Relaxed crystal structures

TeCl4 (Fdd2), relaxed in r2SCAN+rVV10:
{"group": "Fdd2", "cell": {"a": 12.911, "b": 12.29, "c": 7.417}, "sites": [["Te", "8a", 0, 0, 0], ["Cl", "16b", 0.1619, 0.1177, -0.0345], ["Cl", "16b", 0.0759, 0.8858, 0.214]]}

TeCl4 (P41212), relaxed in r2SCAN+rVV10:
{"group": "P4_12_12", "cell": {"a": 7.105, "c": 12.471}, "sites": [["Te", "4a", 0.3896, 0.3896, 0], ["Cl", "8b", 0.1708, 0.5407, 0.1362], ["Cl", "8b", 0.4352, 0.6617, 0.8982]]}

KBr4Cl (Cmcm), relaxed in r2SCAN+rVV10:
{"group": "Cmcm", "cell": {"a": 10.813, "b": 12.007, "c": 6.719}, "sites": [["K", "4c", 0, 0.8242, 0.25], ["Cl", "4c", 0, 0.2403, 0.25], ["Br", "8g", 0.182, 0.4136, 0.25], ["Br", "8g", 0.3259, 0.5638, 0.25]]}

TeCl4 (Pna21), relaxed in r2SCAN+rVV10:
{"group": "Pna2_1", "cell": {"a": 7.325, "b": 12.336, "c": 6.486}, "sites": [["Te", "4a", 0.8603, 0.1198, 0.2855], ["Cl", "4a", 0.1348, 0.0156, 0.4165], ["Cl", "4a", 0.606, 0.2208, 0.0956], ["Cl", "4a", 0.6534, -0.0076, 0.4126], ["Cl", "4a", 0.8465, 0.2305, 0.5766]]}

KBr3 (Pa-3), relaxed in r2SCAN+rVV10:
{"group": "Pa-3", "cell": {"a": 8.107}, "sites": [["K", "4a", 0, 0, 0], ["Br", "4b", 0.5, 0.5, 0.5], ["Br", "8c", 0.3175, 0.3175, 0.3175]]}

KBr3 (Pbca), relaxed in r2SCAN+rVV10:
{"group": "Pbca", "cell": {"a": 7.562, "b": 9.058, "c": 7.691}, "sites": [["K", "4a", 0, 0, 0], ["Br", "4b", 0, 0, 0.5], ["Br", "8c", 0.1731, 0.195, 0.3287]]}

KBr3 (Pbca), relaxed in r2SCAN+rVV10:
{"group": "Pbca", "cell": {"a": 8.844, "b": 7.69, "c": 15.423}, "sites": [["K", "8c", -0.029, 0.3493, 0.1428], ["Br", "8c", 0.4847, 0.3825, 0.1201], ["Br", "8c", 0.2864, 0.5576, 0.2087], ["Br", "8c", 0.6737, 0.2018, 0.0355]]}

KBr3 (Pbcn), relaxed in r2SCAN+rVV10:
{"group": "Pbcn", "cell": {"a": 9.313, "b": 7.222, "c": 8.134}, "sites": [["K", "4c", 0, 0.1229, 0.25], ["Br", "4b", 0, 0.5, 0], ["Br", "8d", 0.1706, 0.7592, 0.0901]]}
